Relaxed point defects in GeMg14Te16 (Cmm2)

Each is one defect in a periodic cell, named by the atoms that it adds and removes. Nearby atoms may have rearranged, and its site needn't be the most stable one. Unless it was free, the lattice is the bulk crystal's, which may come from another functional.

One interstitial Ag atom (AgGeMg14Te16, net moment 0.7 μB), relaxed in r2SCAN+rVV10 with the lattice free:
32
Lattice="-0.0001 0 12.8512 -9.1107 0 -12.8513 -13.666 -9.0928 -12.8513" pbc="T T T"
Mg -15.987 -6.823 -16.16
Te -18.223 -6.754 -14.578
Mg -13.667 -4.533 -12.933
Te -11.39 -4.546 -11.341
Mg -15.925 -6.824 -9.751
Mg -11.41 -6.824 -9.751
Mg -11.37 -2.267 -9.751
Te -18.223 -6.841 -8.167
Te -13.667 -6.813 -8.126
Te -9.112 -2.278 -8.126
Mg -9.112 -4.572 -6.535
Mg -13.667 -4.519 -6.535
Te -11.39 -4.546 -4.927
Te -6.834 -4.546 -4.927
Te -6.836 0.001 -4.921
Mg -11.348 -6.823 -3.309
Mg -11.432 -2.268 -3.309
Mg -6.792 -2.268 -3.309
Te -13.667 -6.863 -1.677
Te -4.557 -2.337 -1.727
Te -9.112 -2.228 -1.677
Ag -4.557 0.001 -0.232
Mg -9.112 -4.558 -0.082
Te -6.834 -4.546 1.51
Te -6.792 0.001 1.458
Te -2.321 0.001 1.458
Mg -6.854 -2.267 3.101
Te -4.557 -2.25 4.685
Mg -4.557 0.001 6.326
Mg -0.001 0.001 6.327
Te -2.277 0.001 7.931
Ge -0.001 0.001 12.836
